Relaxed crystal structures

NbSb31O48 (P1), relaxed in r2SCANh:
{"group": "P1", "cell": {"a": 10.049, "b": 12.449, "c": 10.87, "alpha": 90.89, "beta": 90.2, "gamma": 89.28}, "sites": [["Nb", "1a", 0.2054, 0.1162, 0.3501], ["Sb", "1a", 0.0337, 0.1385, 0.0883], ["Sb", "1a", 0.5271, 0.1371, 0.092], ["Sb", "1a", 0.0172, 0.1183, 0.5987], ["Sb", "1a", 0.5149, 0.1234, 0.5896], ["Sb", "1a", 0.2383, 0.3803, 0.0815], ["Sb", "1a", 0.734, 0.3798, 0.088], ["Sb", "1a", 0.2269, 0.3559, 0.5843], ["Sb", "1a", 0.7228, 0.366, 0.5888], ["Sb", "1a", 0.467, 0.6456, 0.1593], ["Sb", "1a", 0.9734, 0.6335, 0.1599], ["Sb", "1a", 0.4857, 0.6193, 0.6633], ["Sb", "1a", 0.9788, 0.6207, 0.6586], ["Sb", "1a", 0.2603, 0.8934, 0.1582], ["Sb", "1a", 0.7672, 0.8796, 0.163], ["Sb", "1a", 0.2746, 0.8645, 0.6584], ["Sb", "1a", 0.7699, 0.8649, 0.6623], ["Sb", "1a", 0.4655, 0.877, 0.4055], ["Sb", "1a", 0.9713, 0.8723, 0.4141], ["Sb", "1a", 0.4765, 0.8755, 0.9137], ["Sb", "1a", 0.9737, 0.8723, 0.9141], ["Sb", "1a", 0.2692, 0.6279, 0.4166], ["Sb", "1a", 0.7717, 0.6252, 0.4103], ["Sb", "1a", 0.2757, 0.6309, 0.9064], ["Sb", "1a", 0.7774, 0.6258, 0.9069], ["Sb", "1a", 0.0289, 0.3713, 0.3264], ["Sb", "1a", 0.5211, 0.379, 0.3332], ["Sb", "1a", 0.0302, 0.3691, 0.8357], ["Sb", "1a", 0.5273, 0.3711, 0.8427], ["Sb", "1a", 0.7207, 0.1297, 0.3457], ["Sb", "1a", 0.2312, 0.1194, 0.8382], ["Sb", "1a", 0.7268, 0.1232, 0.8379], ["O", "1a", 0.1356, 0.2556, 0.0095], ["O", "1a", 0.14, 0.2478, 0.2612], ["O", "1a", 0.1424, 0.2221, 0.5091], ["O", "1a", 0.1359, 0.2465, 0.7579], ["O", "1a", 0.6296, 0.2556, 0.0153], ["O", "1a", 0.6162, 0.2483, 0.2651], ["O", "1a", 0.6197, 0.2449, 0.515], ["O", "1a", 0.6313, 0.251, 0.7642], ["O", "1a", 0.3694, 0.7706, 0.2372], ["O", "1a", 0.357, 0.7606, 0.4834], ["O", "1a", 0.3853, 0.7479, 0.7347], ["O", "1a", 0.3802, 0.7499, 0.986], ["O", "1a", 0.8655, 0.7518, 0.2361], ["O", "1a", 0.866, 0.7514, 0.4875], ["O", "1a", 0.8779, 0.7449, 0.7363], ["O", "1a", 0.8824, 0.7448, 0.9858], ["O", "1a", 0.0631, 0.0453, 0.4383], ["O", "1a", 0.5714, 0.057, 0.4288], ["O", "1a", 0.0761, 0.0641, 0.9279], ["O", "1a", 0.5766, 0.0638, 0.9312], ["O", "1a", 0.1724, 0.43, 0.4296], ["O", "1a", 0.6716, 0.4365, 0.4302], ["O", "1a", 0.1793, 0.4436, 0.9215], ["O", "1a", 0.6782, 0.4425, 0.9273], ["O", "1a", 0.4196, 0.5728, 0.3177], ["O", "1a", 0.9233, 0.5602, 0.3178], ["O", "1a", 0.4275, 0.558, 0.8227], ["O", "1a", 0.9266, 0.5534, 0.8174], ["O", "1a", 0.3192, 0.9638, 0.3223], ["O", "1a", 0.8224, 0.9433, 0.325], ["O", "1a", 0.3251, 0.9371, 0.821], ["O", "1a", 0.8195, 0.9347, 0.8247], ["O", "1a", 0.4146, 0.9485, 0.0688], ["O", "1a", 0.9178, 0.9414, 0.0731], ["O", "1a", 0.4171, 0.9431, 0.5709], ["O", "1a", 0.917, 0.9386, 0.5779], ["O", "1a", 0.3214, 0.5676, 0.0706], ["O", "1a", 0.8284, 0.5588, 0.0681], ["O", "1a", 0.3344, 0.5597, 0.5695], ["O", "1a", 0.8285, 0.5569, 0.5682], ["O", "1a", 0.0862, 0.4425, 0.1741], ["O", "1a", 0.5842, 0.4457, 0.1792], ["O", "1a", 0.0757, 0.4291, 0.6708], ["O", "1a", 0.5747, 0.4384, 0.6802], ["O", "1a", 0.1827, 0.0628, 0.169], ["O", "1a", 0.6741, 0.0617, 0.181], ["O", "1a", 0.1651, 0.0477, 0.6842], ["O", "1a", 0.6658, 0.055, 0.6797]]}

SnSb32O47 (P1), relaxed in r2SCANh:
{"group": "P1", "cell": {"a": 10.273, "b": 12.802, "c": 10.969, "alpha": 89.93, "beta": 90.38, "gamma": 87.2}, "sites": [["Sn", "1a", 0.4493, -0.0462, 0.1091], ["Sb", "1a", 0.0398, 0.1344, 0.092], ["Sb", "1a", 0.5691, 0.1677, 0.0919], ["Sb", "1a", 0.0343, 0.1374, 0.5962], ["Sb", "1a", 0.5507, 0.1497, 0.5887], ["Sb", "1a", 0.2418, 0.369, 0.0868], ["Sb", "1a", 0.7521, 0.3991, 0.0904], ["Sb", "1a", 0.2408, 0.3685, 0.5875], ["Sb", "1a", 0.7383, 0.3883, 0.5857], ["Sb", "1a", 0.4589, 0.6182, 0.1597], ["Sb", "1a", 0.9475, 0.6482, 0.158], ["Sb", "1a", 0.4584, 0.6236, 0.656], ["Sb", "1a", 0.9583, 0.637, 0.6598], ["Sb", "1a", 0.2261, 0.8512, 0.1872], ["Sb", "1a", 0.7562, 0.9006, 0.1685], ["Sb", "1a", 0.2414, 0.8677, 0.6663], ["Sb", "1a", 0.7594, 0.8877, 0.6642], ["Sb", "1a", 0.4412, 0.8572, 0.4227], ["Sb", "1a", 0.9614, 0.8739, 0.4213], ["Sb", "1a", 0.4678, 0.84, 0.8862], ["Sb", "1a", 0.9557, 0.8669, 0.9162], ["Sb", "1a", 0.2687, 0.6116, 0.4056], ["Sb", "1a", 0.7618, 0.6384, 0.4096], ["Sb", "1a", 0.27, 0.615, 0.9054], ["Sb", "1a", 0.7607, 0.6313, 0.9032], ["Sb", "1a", 0.0394, 0.371, 0.3333], ["Sb", "1a", 0.5393, 0.3781, 0.3348], ["Sb", "1a", 0.041, 0.3671, 0.8357], ["Sb", "1a", 0.5488, 0.38, 0.8404], ["Sb", "1a", 0.2222, 0.1165, 0.3501], ["Sb", "1a", 0.7494, 0.1359, 0.3493], ["Sb", "1a", 0.2315, 0.113, 0.844], ["Sb", "1a", 0.7514, 0.1351, 0.8387], ["O", "1a", 0.1447, 0.2452, 0.0214], ["O", "1a", 0.1295, 0.2402, 0.2719], ["O", "1a", 0.1431, 0.2441, 0.5214], ["O", "1a", 0.1317, 0.2377, 0.7712], ["O", "1a", 0.6813, 0.2699, 0.0141], ["O", "1a", 0.6596, 0.2616, 0.2672], ["O", "1a", 0.6447, 0.2652, 0.5179], ["O", "1a", 0.6533, 0.26, 0.764], ["O", "1a", 0.3181, 0.7136, 0.2331], ["O", "1a", 0.3863, 0.7198, 0.4761], ["O", "1a", 0.3219, 0.7273, 0.7226], ["O", "1a", 0.38, 0.7271, 0.9745], ["O", "1a", 0.8382, 0.7631, 0.2304], ["O", "1a", 0.8655, 0.7527, 0.483], ["O", "1a", 0.8619, 0.7595, 0.7332], ["O", "1a", 0.8624, 0.7478, 0.9822], ["O", "1a", 0.0735, 0.0629, 0.439], ["O", "1a", 0.5973, 0.08, 0.4326], ["O", "1a", 0.0893, 0.0576, 0.9398], ["O", "1a", 0.6072, 0.0889, 0.937], ["O", "1a", 0.1854, 0.4281, 0.4265], ["O", "1a", 0.6727, 0.4518, 0.4287], ["O", "1a", 0.1863, 0.428, 0.9255], ["O", "1a", 0.687, 0.4565, 0.9277], ["O", "1a", 0.4122, 0.5405, 0.3121], ["O", "1a", 0.9041, 0.5731, 0.313], ["O", "1a", 0.4128, 0.5482, 0.8114], ["O", "1a", 0.9095, 0.5658, 0.8145], ["O", "1a", 0.2685, 0.9006, 0.3571], ["O", "1a", 0.8165, 0.9488, 0.3299], ["O", "1a", 0.3069, 0.9185, 0.8246], ["O", "1a", 0.8122, 0.9423, 0.8269], ["O", "1a", 0.1751, 1.0528, 0.1884], ["O", "1a", 0.9036, 0.9402, 0.0704], ["O", "1a", 0.3977, 0.9149, 0.5821], ["O", "1a", 0.9092, 0.9423, 0.576], ["O", "1a", 0.3344, 0.5419, 0.0604], ["O", "1a", 0.8098, 0.573, 0.069], ["O", "1a", 0.3337, 0.5407, 0.5625], ["O", "1a", 0.8164, 0.5702, 0.5684], ["O", "1a", 0.0952, 0.4346, 0.1794], ["O", "1a", 0.5895, 0.446, 0.1766], ["O", "1a", 0.0927, 0.4316, 0.6797], ["O", "1a", 0.591, 0.4471, 0.682], ["O", "1a", 0.7067, 0.0795, 0.1824], ["O", "1a", 0.1724, 0.0524, 0.6852], ["O", "1a", 0.6907, 0.0711, 0.6802]]}

BiSb31O48 (P1), relaxed in r2SCANh:
{"group": "P1", "cell": {"a": 10.058, "b": 12.521, "c": 10.861, "alpha": 90.15, "beta": 90, "gamma": 89.89}, "sites": [["Bi", "1a", 0.237, 0.1259, 0.3435], ["Sb", "1a", 0.022, 0.1233, 0.0882], ["Sb", "1a", 0.5213, 0.124, 0.0874], ["Sb", "1a", 0.0227, 0.1285, 0.5908], ["Sb", "1a", 0.5272, 0.1329, 0.5927], ["Sb", "1a", 0.2224, 0.3669, 0.0925], ["Sb", "1a", 0.7238, 0.3688, 0.0906], ["Sb", "1a", 0.2259, 0.3726, 0.5896], ["Sb", "1a", 0.729, 0.3774, 0.5873], ["Sb", "1a", 0.4785, 0.6271, 0.1604], ["Sb", "1a", 0.979, 0.6247, 0.1606], ["Sb", "1a", 0.4768, 0.6278, 0.663], ["Sb", "1a", 0.9763, 0.628, 0.6614], ["Sb", "1a", 0.2752, 0.8708, 0.1588], ["Sb", "1a", 0.7756, 0.8704, 0.1626], ["Sb", "1a", 0.2726, 0.873, 0.6602], ["Sb", "1a", 0.773, 0.872, 0.6599], ["Sb", "1a", 0.4776, 0.8741, 0.4121], ["Sb", "1a", 0.9811, 0.8786, 0.4139], ["Sb", "1a", 0.474, 0.8692, 0.9081], ["Sb", "1a", 0.9732, 0.8698, 0.9093], ["Sb", "1a", 0.2763, 0.6289, 0.411], ["Sb", "1a", 0.778, 0.6336, 0.4085], ["Sb", "1a", 0.2711, 0.624, 0.9138], ["Sb", "1a", 0.7728, 0.6247, 0.9128], ["Sb", "1a", 0.0243, 0.3745, 0.3378], ["Sb", "1a", 0.5221, 0.3768, 0.339], ["Sb", "1a", 0.0241, 0.3714, 0.8399], ["Sb", "1a", 0.5243, 0.3702, 0.8393], ["Sb", "1a", 0.7233, 0.1306, 0.3394], ["Sb", "1a", 0.2247, 0.1261, 0.8399], ["Sb", "1a", 0.7273, 0.1244, 0.8398], ["O", "1a", 0.1197, 0.2488, 0.0128], ["O", "1a", 0.1353, 0.2597, 0.2596], ["O", "1a", 0.1309, 0.2464, 0.5133], ["O", "1a", 0.1272, 0.2502, 0.7635], ["O", "1a", 0.6205, 0.2487, 0.0147], ["O", "1a", 0.625, 0.2539, 0.2648], ["O", "1a", 0.6306, 0.2513, 0.5155], ["O", "1a", 0.6226, 0.2458, 0.7646], ["O", "1a", 0.3786, 0.7505, 0.236], ["O", "1a", 0.3765, 0.7515, 0.4853], ["O", "1a", 0.3777, 0.7527, 0.7353], ["O", "1a", 0.3703, 0.7503, 0.9855], ["O", "1a", 0.8726, 0.7457, 0.2361], ["O", "1a", 0.8786, 0.7534, 0.4867], ["O", "1a", 0.8759, 0.7514, 0.7363], ["O", "1a", 0.871, 0.7497, 0.9859], ["O", "1a", 0.0713, 0.0569, 0.432], ["O", "1a", 0.5719, 0.0649, 0.4286], ["O", "1a", 0.0722, 0.0593, 0.9257], ["O", "1a", 0.5774, 0.0573, 0.9286], ["O", "1a", 0.1713, 0.4416, 0.431], ["O", "1a", 0.6712, 0.4431, 0.429], ["O", "1a", 0.1722, 0.4389, 0.931], ["O", "1a", 0.6738, 0.437, 0.9297], ["O", "1a", 0.4265, 0.5602, 0.3215], ["O", "1a", 0.9265, 0.5598, 0.3222], ["O", "1a", 0.4218, 0.5603, 0.8218], ["O", "1a", 0.9223, 0.5598, 0.8205], ["O", "1a", 0.33, 0.9412, 0.3185], ["O", "1a", 0.8304, 0.9402, 0.321], ["O", "1a", 0.3254, 0.9405, 0.8205], ["O", "1a", 0.8233, 0.9397, 0.8216], ["O", "1a", 0.4237, 0.9391, 0.0689], ["O", "1a", 0.924, 0.9382, 0.0709], ["O", "1a", 0.419, 0.9431, 0.5694], ["O", "1a", 0.9225, 0.9425, 0.5741], ["O", "1a", 0.328, 0.5599, 0.0729], ["O", "1a", 0.8296, 0.5571, 0.0708], ["O", "1a", 0.328, 0.5615, 0.5711], ["O", "1a", 0.8267, 0.5628, 0.5696], ["O", "1a", 0.0749, 0.4439, 0.1781], ["O", "1a", 0.5757, 0.4416, 0.1784], ["O", "1a", 0.0759, 0.4391, 0.6792], ["O", "1a", 0.5783, 0.4394, 0.6804], ["O", "1a", 0.1743, 0.0585, 0.1728], ["O", "1a", 0.6708, 0.0609, 0.1802], ["O", "1a", 0.1721, 0.0591, 0.6791], ["O", "1a", 0.6744, 0.0587, 0.6783]]}

PdSb32O47 (P1), relaxed in HSEsol:
{"group": "P1", "cell": {"a": 9.923, "b": 12.397, "c": 10.756, "alpha": 89.8, "beta": 89.76, "gamma": 90.63}, "sites": [["Pd", "1a", 0.2731, 0.0953, 0.117], ["Sb", "1a", 0.0201, 0.1236, 0.0885], ["Sb", "1a", 0.5348, 0.1287, 0.0871], ["Sb", "1a", 0.0211, 0.1235, 0.5863], ["Sb", "1a", 0.521, 0.1219, 0.5908], ["Sb", "1a", 0.2144, 0.3722, 0.0928], ["Sb", "1a", 0.7288, 0.3788, 0.0887], ["Sb", "1a", 0.2265, 0.3748, 0.5905], ["Sb", "1a", 0.7254, 0.3691, 0.5862], ["Sb", "1a", 0.4738, 0.6266, 0.1563], ["Sb", "1a", 0.9765, 0.6318, 0.1572], ["Sb", "1a", 0.4829, 0.6211, 0.6636], ["Sb", "1a", 0.9839, 0.6219, 0.6639], ["Sb", "1a", 0.2797, 0.8732, 0.1677], ["Sb", "1a", 0.7734, 0.8756, 0.1626], ["Sb", "1a", 0.2811, 0.8652, 0.6592], ["Sb", "1a", 0.7799, 0.8677, 0.6561], ["Sb", "1a", 0.4901, 0.8756, 0.414], ["Sb", "1a", 0.9837, 0.8771, 0.4069], ["Sb", "1a", 0.4784, 0.8612, 0.9079], ["Sb", "1a", 0.978, 0.8717, 0.9079], ["Sb", "1a", 0.277, 0.6311, 0.4117], ["Sb", "1a", 0.7756, 0.633, 0.4126], ["Sb", "1a", 0.2676, 0.6172, 0.9105], ["Sb", "1a", 0.7707, 0.6273, 0.909], ["Sb", "1a", 0.0134, 0.3873, 0.3431], ["Sb", "1a", 0.5154, 0.3761, 0.3367], ["Sb", "1a", 0.0209, 0.3654, 0.8428], ["Sb", "1a", 0.5255, 0.3661, 0.8397], ["Sb", "1a", 0.2278, 0.1501, 0.3448], ["Sb", "1a", 0.7243, 0.1347, 0.3422], ["Sb", "1a", 0.2229, 0.1212, 0.8368], ["Sb", "1a", 0.7372, 0.1232, 0.8325], ["O", "1a", 0.0847, 0.2682, 0.0127], ["O", "1a", 0.1222, 0.2675, 0.2672], ["O", "1a", 0.1235, 0.2505, 0.5131], ["O", "1a", 0.1386, 0.2536, 0.7652], ["O", "1a", 0.6226, 0.2558, 0.0113], ["O", "1a", 0.6124, 0.2469, 0.2596], ["O", "1a", 0.6254, 0.2444, 0.5092], ["O", "1a", 0.6334, 0.2491, 0.76], ["O", "1a", 0.368, 0.7431, 0.2393], ["O", "1a", 0.3842, 0.7514, 0.491], ["O", "1a", 0.384, 0.7473, 0.7396], ["O", "1a", 0.3784, 0.7387, 0.9877], ["O", "1a", 0.8716, 0.7505, 0.2392], ["O", "1a", 0.8776, 0.7564, 0.4879], ["O", "1a", 0.8826, 0.7497, 0.7375], ["O", "1a", 0.8749, 0.7491, 0.9876], ["O", "1a", 0.0763, 0.0644, 0.4206], ["O", "1a", 0.5756, 0.0558, 0.4281], ["O", "1a", 0.0555, 0.0664, 0.9131], ["O", "1a", 0.5871, 0.0593, 0.9284], ["O", "1a", 0.1673, 0.4484, 0.4336], ["O", "1a", 0.669, 0.4392, 0.4267], ["O", "1a", 0.1672, 0.445, 0.9298], ["O", "1a", 0.6737, 0.4433, 0.9268], ["O", "1a", 0.4236, 0.5571, 0.3209], ["O", "1a", 0.9259, 0.5643, 0.3222], ["O", "1a", 0.4199, 0.5513, 0.8211], ["O", "1a", 0.9218, 0.5583, 0.8236], ["O", "1a", 0.3369, 0.9384, 0.3269], ["O", "1a", 0.8321, 0.9446, 0.321], ["O", "1a", 0.3265, 0.9344, 0.8231], ["O", "1a", 0.8267, 0.9388, 0.8185], ["O", "1a", 0.4374, 0.9269, 0.0734], ["O", "1a", 0.9282, 0.9388, 0.0709], ["O", "1a", 0.4351, 0.9398, 0.5767], ["O", "1a", 0.9325, 0.9435, 0.57], ["O", "1a", 0.3226, 0.5524, 0.0726], ["O", "1a", 0.823, 0.5597, 0.0721], ["O", "1a", 0.3305, 0.5593, 0.5717], ["O", "1a", 0.831, 0.5604, 0.5704], ["O", "1a", 0.0724, 0.453, 0.1814], ["O", "1a", 0.5743, 0.4424, 0.1765], ["O", "1a", 0.0768, 0.4416, 0.6809], ["O", "1a", 0.5753, 0.437, 0.6772], ["O", "1a", 0.6798, 0.0613, 0.18], ["O", "1a", 0.1758, 0.0583, 0.6737], ["O", "1a", 0.6764, 0.0564, 0.6746]]}
